Relaxed structures: Mo(110) on MoN(10−10) (δ-MoN structure)

The metal film is strained to fit the substrate, and the learned potential PET-MAD placed it. DFT then relaxed the substrate's upper half and the film's two nearest planes, with the rest of the film rigid.

The substrate's slab alone (32 Mo and 32 N atoms), relaxed in r2SCAN+rVV10:
64
Lattice="-5.7234 5.6299 0 -5.7234 -5.6299 0 0 0 28.2385" pbc="T T F"
N -7.148 -1.434 5.5
N -7.148 4.196 5.5
N -4.287 -1.444 5.59
N -7.145 1.383 5.603
N -1.422 1.383 5.603
N -4.287 4.186 5.59
Mo -8.536 -2.805 6.243
Mo -8.539 -0.052 6.24
Mo -5.752 -0.058 6.238
Mo -2.816 -0.052 6.24
Mo -8.536 2.825 6.243
Mo -5.752 5.572 6.238
Mo -5.762 -2.807 6.262
Mo -5.762 2.823 6.262
N -10.011 1.391 6.772
N -4.288 1.391 6.772
N -8.572 -1.468 7.829
N -2.849 -1.468 7.829
N -5.728 -1.382 7.83
N -5.728 4.248 7.83
Mo -4.334 -2.847 8.55
Mo -9.959 0.009 8.526
Mo -4.236 0.009 8.526
Mo -4.334 2.783 8.55
Mo -7.099 -2.837 8.59
Mo -7.216 0.021 8.553
Mo -1.493 0.021 8.553
Mo -7.099 2.792 8.59
N -5.723 -4.354 9.42
N -5.723 1.276 9.42
N -8.585 1.454 9.421
N -2.862 1.454 9.421
N -10.007 -1.398 10.233
N -4.283 -1.397 10.233
N -7.152 -1.392 10.27
N -1.429 -1.392 10.27
Mo -8.59 -2.795 11.129
Mo -5.706 -2.826 11.071
Mo -2.867 -2.795 11.129
Mo -5.711 -0.056 11.135
Mo -5.706 2.804 11.071
Mo -5.711 5.574 11.135
Mo -8.59 -0.028 11.152
Mo -2.866 -0.028 11.152
N -7.142 -4.224 11.838
N -4.298 -4.223 11.846
N -7.142 1.406 11.838
N -4.298 1.407 11.846
N -8.582 -1.393 12.909
N -2.858 -1.393 12.909
Mo -7.112 -2.836 13.41
Mo -4.329 -2.833 13.422
Mo -10.057 0.045 13.438
Mo -4.334 0.045 13.438
Mo -7.11 0.051 13.436
Mo -1.387 0.051 13.436
Mo -7.112 2.794 13.41
Mo -4.329 2.797 13.422
N -5.722 -1.399 14.059
N -2.857 1.45 14.083
N -8.58 1.45 14.083
N -5.722 4.231 14.059
N -5.722 -4.21 14.177
N -5.721 1.42 14.177

The strained film alone (36 Mo atoms), relaxed in r2SCAN+rVV10:
36
Lattice="-5.7234 5.6299 0 -5.7234 -5.6299 0 0 0 28.2385" pbc="T T F"
Mo -5.598 -5.018 16.425
Mo -3.69 -3.142 16.425
Mo -6.233 -1.891 16.425
Mo -1.782 -1.265 16.425
Mo -8.777 -0.64 16.425
Mo -4.326 -0.014 16.425
Mo -6.869 1.237 16.425
Mo -2.418 1.862 16.425
Mo -4.962 3.114 16.425
Mo -5.92 -3.455 18.526
Mo -8.463 -2.204 18.526
Mo -4.012 -1.578 18.526
Mo -6.556 -0.327 18.526
Mo -2.104 0.298 18.526
Mo -9.099 0.924 18.526
Mo -4.648 1.549 18.526
Mo -7.192 2.8 18.526
Mo -5.284 4.677 18.526
Mo -5.602 -5.019 20.756
Mo -3.694 -3.142 20.756
Mo -6.238 -1.891 20.756
Mo -1.786 -1.266 20.756
Mo -8.781 -0.64 20.756
Mo -4.33 -0.014 20.756
Mo -6.873 1.237 20.756
Mo -2.422 1.862 20.756
Mo -4.966 3.113 20.756
Mo -5.919 -3.455 22.979
Mo -8.463 -2.204 22.979
Mo -4.012 -1.578 22.979
Mo -6.555 -0.327 22.979
Mo -2.104 0.298 22.979
Mo -9.099 0.924 22.979
Mo -4.648 1.549 22.979
Mo -7.191 2.801 22.979
Mo -5.284 4.677 22.979
